Relaxed point defects in Hg2CdSeS2 (Imm2)

Each is one defect in a periodic cell, named by the atoms that it adds and removes. Nearby atoms may have rearranged, and its site needn't be the most stable one. Unless it was free, the lattice is the bulk crystal's, which may come from another functional.

S in place of one Cd atom (Cd7Hg16S17Se8, charge +2), relaxed in r2SCAN:
48
Lattice="8.4895 0 -5.9846 -8.4895 0 -5.9846 0 12.7205 0" pbc="T T T"
Hg -0.023 8.54 -11.89
S 0.08 1.855 -11.007
Se 0.007 6.279 -10.42
S 0.007 10.528 -10.38
Hg -2.068 10.4 -9.016
Hg 2.095 10.39 -9.035
Cd -2.119 6.335 -8.866
Cd 2.122 6.34 -8.849
Hg -2.622 2.128 -8.625
Hg 2.61 2.101 -8.637
S 6.276 4.243 -7.475
S -6.282 4.255 -7.472
S -2.124 4.236 -7.421
S 2.108 4.221 -7.434
S -2.127 8.428 -7.419
S 2.12 8.436 -7.411
S -6.396 8.477 -7.402
S 6.387 8.486 -7.42
Se -2.197 12.61 -7.415
Se 2.199 12.598 -7.411
Hg -0.004 4.214 -5.966
Hg -0.012 8.492 -6.001
Hg -4.249 8.631 -6.03
Hg 4.246 8.608 -6.031
Cd 0.001 0.014 -5.93
Hg -4.225 4.336 -5.893
Hg 4.202 4.302 -5.909
Cd -4.332 12.685 -5.816
Cd 4.337 12.667 -5.815
S -4.224 2.142 -4.516
S -0.01 2.11 -4.513
S 4.215 2.122 -4.505
S 0.001 10.608 -4.524
Se 0.001 6.354 -4.415
Se 4.264 6.442 -4.436
Se -4.264 6.469 -4.423
S -4.227 10.607 -4.395
S 4.249 10.591 -4.389
Hg -2.084 2.252 -3.059
Hg 2.061 2.308 -3.086
Hg 2.062 10.349 -3.088
Hg -2.045 10.429 -3.044
Cd -2.143 6.393 -2.883
Cd 2.148 6.397 -2.888
Se -2 0.038 -1.5
Se 1.996 0.043 -1.52
Hg -0.01 4.464 -0.33
S 0.075 0.218 -0.065

S in place of one Cd atom (Cd7Hg16S17Se8, charge +3, atomic moments summing to 0.7 μB), loosely relaxed in r2SCAN:
48
Lattice="8.4895 0 -5.9846 -8.4895 0 -5.9846 0 12.7205 0" pbc="T T T"
Hg -0.006 8.499 -11.909
S 0.052 1.822 -10.989
Se 0 6.282 -10.419
S 0.008 10.497 -10.363
Hg -2.122 10.45 -9.023
Hg 2.134 10.423 -9.024
Cd -2.134 6.35 -8.87
Cd 2.129 6.346 -8.863
Hg 2.61 2.135 -8.631
Hg -2.619 2.155 -8.619
S -6.274 4.248 -7.46
S 6.272 4.247 -7.463
S 2.103 4.242 -7.433
S -2.12 4.256 -7.422
S -6.381 8.482 -7.395
S -2.116 8.46 -7.447
S 2.098 8.455 -7.433
S 6.384 8.487 -7.403
Se -2.208 12.625 -7.417
Se 2.224 12.614 -7.417
Cd 0.01 0.017 -5.957
Hg -0.004 4.214 -5.962
Hg -0.023 8.478 -5.998
Hg -4.228 8.629 -6.029
Hg 4.226 8.583 -6.043
Hg -4.208 4.323 -5.883
Hg 4.192 4.284 -5.899
Cd -4.335 12.686 -5.808
Cd 4.349 12.673 -5.811
S -4.207 2.131 -4.498
S -0.009 2.101 -4.521
S 4.204 2.115 -4.49
S 0.001 10.615 -4.544
Se 0.003 6.355 -4.412
Se 4.253 6.439 -4.444
Se -4.256 6.47 -4.434
S -4.21 10.609 -4.389
S 4.23 10.586 -4.412
Hg -2.067 2.292 -3.066
Hg 2.045 2.328 -3.093
Hg 2.045 10.303 -3.122
Hg -2.021 10.373 -3.067
Cd -2.145 6.397 -2.881
Cd 2.147 6.394 -2.88
Se -1.89 0.027 -1.456
Se 1.905 0.019 -1.476
Hg -0.006 4.462 -0.344
S 0.052 0.194 -0.059

S in place of one Cd atom (Cd7Hg16S17Se8, charge +1, atomic moments summing to 0.7 μB), loosely relaxed in r2SCAN:
48
Lattice="8.4895 0 -5.9846 -8.4895 0 -5.9846 0 12.7205 0" pbc="T T T"
S 0.549 2.122 -10.813
S -0.111 10.549 -10.496
Se 0.003 6.282 -10.406
Hg -2.123 10.338 -9.07
Hg 1.931 10.39 -9.103
Cd -2.143 6.329 -8.876
Hg 2.462 2.064 -8.797
Cd 2.114 6.332 -8.818
Hg -2.624 2.094 -8.655
Se -6.285 0.193 -7.466
S -2.121 4.216 -7.451
S -6.277 4.313 -7.51
S 6.326 8.439 -7.467
Se -2.125 12.583 -7.459
Se 2.127 12.585 -7.459
S 2.131 4.185 -7.446
S -2.151 8.414 -7.412
S -6.436 8.495 -7.399
S 2.089 8.46 -7.425
Se 6.458 12.615 -7.334
Hg 0.011 4.188 -5.995
Hg 4.274 4.284 -5.984
Hg -4.277 8.582 -6.019
Hg -0.022 8.563 -5.974
Hg 4.223 8.625 -6.021
Cd 0.015 0.031 -5.898
S -7.929 0.452 -5.889
Hg -4.236 4.252 -5.92
Hg 8.381 8.502 -5.939
Cd 4.264 12.649 -5.895
Cd -4.169 12.679 -5.772
S -4.12 2.135 -4.48
S -0.064 2.124 -4.478
S 4.22 2.115 -4.544
Se -0.013 6.357 -4.459
Se 4.249 6.422 -4.466
S -0.092 10.636 -4.468
Se -4.288 6.407 -4.436
S -4.32 10.567 -4.417
S 4.156 10.609 -4.379
Hg 2.054 2.418 -3.185
Hg 1.974 10.398 -3.052
Hg -2.211 10.539 -2.956
Hg -2.105 1.979 -2.864
Cd -2.148 6.339 -2.912
Cd 2.124 6.447 -2.918
S -2.151 4.194 -1.521
Hg -0.001 4.397 -0.259

Se in place of one Hg atom (Cd8Hg15S16Se9, charge +2), loosely relaxed in r2SCAN:
48
Lattice="8.4895 0 -5.9846 -8.4895 0 -5.9846 0 12.7205 0" pbc="T T T"
Cd 0.007 0.046 -11.904
S 0.085 2.429 -10.557
Se 0.022 6.28 -10.631
S 0.008 10.672 -10.426
Cd -2.124 6.309 -8.954
Hg -2.171 10.455 -9.044
Hg 2.188 10.462 -9.045
Cd 2.116 6.317 -8.929
Hg -2.536 2.185 -8.79
Hg 2.509 2.154 -8.79
S 2.056 4.24 -7.481
S -2.085 4.254 -7.465
S -2.06 8.419 -7.528
S 2.062 8.433 -7.517
Se -2.051 12.677 -7.525
Se 2.091 12.66 -7.486
S 6.217 4.225 -7.433
S -6.355 8.481 -7.447
S 6.311 8.48 -7.427
Se -6.333 12.646 -7.413
Se 6.351 12.677 -7.417
S -6.314 4.17 -7.298
Hg -4.169 8.601 -6.095
Se -8.405 4.122 -5.991
Hg 4.132 8.542 -6.029
Hg -0.002 8.573 -5.984
Cd 0.004 0.028 -5.858
Hg 0.001 4.208 -5.929
Hg 4.101 4.281 -5.923
Cd -4.151 12.679 -5.929
Cd 4.196 12.688 -5.892
Hg -4.03 4.268 -5.791
S -4.154 2.082 -4.514
S 4.135 2.129 -4.51
S -4.207 10.586 -4.499
S -0.015 10.615 -4.472
S 4.216 10.578 -4.489
S -0.02 2.143 -4.443
Se -0.014 6.384 -4.43
Se 4.159 6.399 -4.39
Se -4.222 6.47 -4.446
Hg 2.108 10.489 -3.058
Hg 2.055 2.018 -2.986
Hg -2.126 10.498 -3.02
Hg -2.089 2.121 -2.927
Cd 2.043 6.319 -2.79
Cd -2.118 6.352 -2.842
Hg -0.021 8.881 -0.217

Cd in place of one S atom (Cd9Hg16S15Se8, charge +4), relaxed in r2SCAN:
48
Lattice="8.4895 0 -5.9846 -8.4895 0 -5.9846 0 12.7205 0" pbc="T T T"
Se -0.003 6.319 -10.377
S 0.012 10.516 -10.418
Hg 2.203 10.438 -9.094
Hg -2.178 10.455 -9.103
Cd -2.374 6.444 -8.906
Cd 2.362 6.45 -8.893
Cd -0.001 4.313 -8.657
Hg -2.769 2.104 -8.572
Hg 2.783 2.103 -8.574
S -2.12 8.488 -7.502
S 2.094 8.491 -7.485
Se -6.271 12.637 -7.482
Se -2.113 12.604 -7.501
Se 2.145 12.6 -7.5
S -2.16 4.254 -7.442
S 2.161 4.253 -7.444
Se 6.304 12.661 -7.448
Hg -4.266 8.678 -6.173
Hg 4.241 8.655 -6.165
Hg -0.028 8.669 -6.112
Cd 0.017 12.651 -5.987
Cd -4.195 12.614 -5.86
Cd 4.21 12.609 -5.843
Hg -4.594 4.179 -5.69
Hg 4.583 4.153 -5.715
Hg -0.021 4.229 -5.456
Se 4.175 6.427 -4.615
Se -4.188 6.452 -4.609
S 0.002 1.989 -4.516
S 4.133 2.05 -4.497
S -4.128 2.054 -4.512
Se -0.002 6.53 -4.46
S -4.2 10.531 -4.48
S 4.215 10.518 -4.478
S -0.002 10.606 -4.496
Hg 2.095 10.438 -3.087
Hg -2.091 10.485 -3.065
Hg -2.004 2.064 -2.977
Hg 1.998 2.068 -2.967
Cd 2.162 6.331 -2.961
Cd -2.168 6.359 -2.963
S -2.175 4.204 -1.574
S 2.162 4.191 -1.551
S -2.12 8.438 -1.517
S 2.104 8.415 -1.516
Hg -0.014 4.721 -0.475
Cd 0.026 12.212 -0.258
Hg -0.01 8.723 -0.201

Cd in place of one S atom (Cd9Hg16S15Se8, charge -2), loosely relaxed in r2SCAN:
48
Lattice="8.4895 0 -5.9846 -8.4895 0 -5.9846 0 12.7205 0" pbc="T T T"
Cd 0.055 12.578 -11.771
Se -0.004 6.557 -10.335
S -0.004 10.48 -10.345
Hg -1.746 1.181 -10.11
Hg 1.531 1.715 -10.123
Cd -0.768 3.69 -9.352
Hg -2.132 10.761 -8.856
Cd 2.145 6.37 -8.791
Cd -2.181 6.643 -8.803
Hg 2.058 10.624 -8.778
S 2.089 4.134 -7.601
Se 2.087 0.196 -7.537
S -6.284 4.249 -7.476
S 6.348 8.506 -7.483
Se -6.343 0 -7.386
Se 6.416 0.004 -7.442
S -6.318 8.543 -7.438
S 2.181 8.486 -7.361
Se -2.158 0.185 -7.341
S 6.504 4.269 -7.313
S -1.978 4.51 -7.341
S -2.17 8.664 -7.323
Hg 4.204 4.01 -6.182
Hg -4.139 3.937 -6.054
Cd 4.165 0.065 -5.965
Hg 0.019 8.537 -5.984
Cd 0.036 0.009 -5.908
Hg 0.271 4.251 -5.868
Hg 4.311 8.528 -5.864
Hg -8.144 3.999 -5.771
Hg -4.283 8.486 -5.815
Cd -4.211 12.708 -5.752
S -0.043 2.141 -4.452
S 4.165 2.145 -4.455
Se 4.271 6.279 -4.463
S 4.289 10.672 -4.473
S -4.222 2.115 -4.359
Se -4.241 6.238 -4.445
S -4.32 10.583 -4.364
S 0.03 10.622 -4.45
Se 0.014 6.419 -4.339
Hg 2.077 2.139 -3.056
Hg -2.126 10.602 -3.037
Hg 2.173 10.612 -3.02
Hg -2.132 2.3 -2.944
Cd -2.164 6.312 -2.812
Cd 2.189 6.423 -2.841
Hg -0.011 8.575 -0.087

Cd in place of one S atom (Cd9Hg16S15Se8, charge -1, atomic moments summing to 0.6 μB), loosely relaxed in r2SCAN:
48
Lattice="8.4895 0 -5.9846 -8.4895 0 -5.9846 0 12.7205 0" pbc="T T T"
S -0.061 10.472 -10.36
Se 0.052 6.464 -10.346
Hg -1.727 1.115 -10.191
Hg 1.867 2.353 -9.696
Cd -0.576 3.494 -9.284
Cd 2.221 6.401 -8.805
Cd -2.113 6.596 -8.783
Hg -2.177 10.746 -8.824
Hg 2.04 10.671 -8.831
Se 1.984 0.256 -7.612
S -6.261 4.232 -7.514
S 6.326 8.483 -7.483
Se 6.242 12.629 -7.53
Se -2.232 0.228 -7.395
S 2.239 4.25 -7.432
S -1.926 4.398 -7.437
S -6.345 8.537 -7.439
S 2.18 8.532 -7.404
Se -6.44 0.074 -7.305
S 6.526 4.226 -7.284
S -2.157 8.638 -7.325
Hg -4.114 3.94 -6.153
Cd 4.033 0.063 -5.997
Hg 0.043 8.55 -5.989
Cd -0.059 0.028 -5.949
Hg 4.311 4.053 -5.937
Hg 0.252 4.273 -5.854
Hg 4.271 8.576 -5.875
Cd 8.372 12.485 -5.925
Hg -8.178 4.037 -5.849
Hg -4.297 8.426 -5.85
Cd -4.257 12.662 -5.777
S -0.083 2.14 -4.469
Se -4.194 6.173 -4.484
S 0.047 10.657 -4.47
S 4.234 10.707 -4.456
S -4.151 2.102 -4.431
S 4.173 2.065 -4.393
Se 4.32 6.349 -4.426
S -4.356 10.538 -4.409
Se 0.011 6.433 -4.345
Hg 2.027 2.119 -3.074
Hg -2.129 10.483 -3.145
Hg 2.152 10.644 -2.951
Hg -2.102 2.232 -2.852
Cd 2.196 6.42 -2.863
Cd -2.153 6.279 -2.799
Hg -0.036 8.542 -0.08

Cd in place of one Se atom (Cd9Hg16S16Se7, charge +4), relaxed in r2SCAN:
48
Lattice="8.4895 0 -5.9846 -8.4895 0 -5.9846 0 12.7205 0" pbc="T T T"
Cd 0.073 0.008 -11.713
S 0.025 2.178 -10.395
S 0.023 10.559 -10.396
Hg 2.167 2.091 -9
Hg 2.164 10.618 -8.999
Hg -2.08 2.139 -8.939
Hg -2.082 10.607 -8.944
Cd 2.612 6.359 -8.552
Cd -2.622 6.365 -8.388
S -6.242 4.206 -7.478
S 2.084 4.198 -7.5
S 6.387 4.291 -7.451
S 6.364 8.42 -7.469
S 2.068 8.519 -7.502
Se -6.375 0.001 -7.384
Se -2.059 0.007 -7.404
S -2.085 4.182 -7.411
S -6.264 8.515 -7.428
S -2.102 8.553 -7.416
Se 2.123 12.718 -7.422
Se 6.437 12.719 -7.31
Cd 6.192 6.361 -6.056
Hg 3.998 3.87 -5.959
Hg 0.003 4.128 -5.964
Hg -0.021 8.588 -5.967
Hg 3.983 8.823 -5.955
Cd -4.216 0.017 -5.92
Hg -4.182 4.052 -5.921
Hg -4.177 8.69 -5.901
Cd 4.225 12.706 -5.893
Cd 0.042 12.713 -5.831
Se -4.266 6.365 -4.565
Se 0.167 6.36 -4.554
S 4.32 2.034 -4.39
S -4.209 2.079 -4.408
S 0.069 2.127 -4.429
Se 4.197 6.348 -4.423
S 0.083 10.584 -4.425
S -4.214 10.673 -4.408
S 4.308 10.662 -4.387
Cd -2.03 6.338 -3.219
Hg -2.056 10.859 -3.164
Hg -2.061 1.881 -3.14
Hg 2.182 2.085 -3.007
Hg 2.187 10.611 -2.974
Cd 1.961 6.378 -2.7
Hg 0.112 3.659 -0.394
Hg 0.053 9.069 -0.391

Cd in place of one Se atom (Cd9Hg16S16Se7, charge -2), relaxed in r2SCAN:
48
Lattice="8.4895 0 -5.9846 -8.4895 0 -5.9846 0 12.7205 0" pbc="T T T"
Cd 0.003 0.071 -11.938
Hg 1.088 8.122 -10.929
Hg 0.154 4.881 -10.79
S -0.004 2.132 -10.509
S -0.003 10.717 -10.537
Hg -2.084 2.034 -9.093
Hg 2.072 2.095 -9.066
Cd 2.114 6.249 -9.131
Hg -2.024 10.504 -9.077
Cd -2.195 6.207 -8.979
Hg 2.071 10.566 -9.029
S -2.076 8.387 -7.592
S 2.061 8.395 -7.557
S 6.192 8.417 -7.555
S -2.147 4.154 -7.53
S 2.11 4.222 -7.55
S 6.513 4.24 -7.351
Se -2.161 12.65 -7.438
Se 2.144 12.698 -7.419
S -6.609 4.193 -7.292
Hg -4.361 4.104 -6.165
Hg 4.29 4.179 -6.154
Hg -0.001 4.179 -6.065
Hg -4.208 8.498 -6.147
Hg -0.014 8.489 -6.039
Hg 4.037 8.586 -6.014
Cd 4.283 0.012 -5.858
Cd -4.293 12.671 -5.863
Cd -0.021 12.711 -5.893
Cd 6.994 7.239 -5.457
Se -4.128 6.277 -4.6
S -4.239 2.1 -4.493
S -0.026 2.122 -4.508
S 4.208 2.152 -4.488
Se -0.012 6.325 -4.477
Se 4.028 6.3 -4.488
S -4.242 10.523 -4.499
S 0.005 10.566 -4.513
S 4.257 10.598 -4.473
Hg -2.14 2.317 -2.985
Hg 2.096 2.336 -3.003
Hg -2.099 10.548 -3.021
Hg 2.105 10.532 -2.983
Cd -2.144 6.234 -2.908
Cd 2.023 6.247 -2.759
S 2.141 8.472 -1.556
Se -2.137 0.022 -1.525
Se 2.134 0.041 -1.538
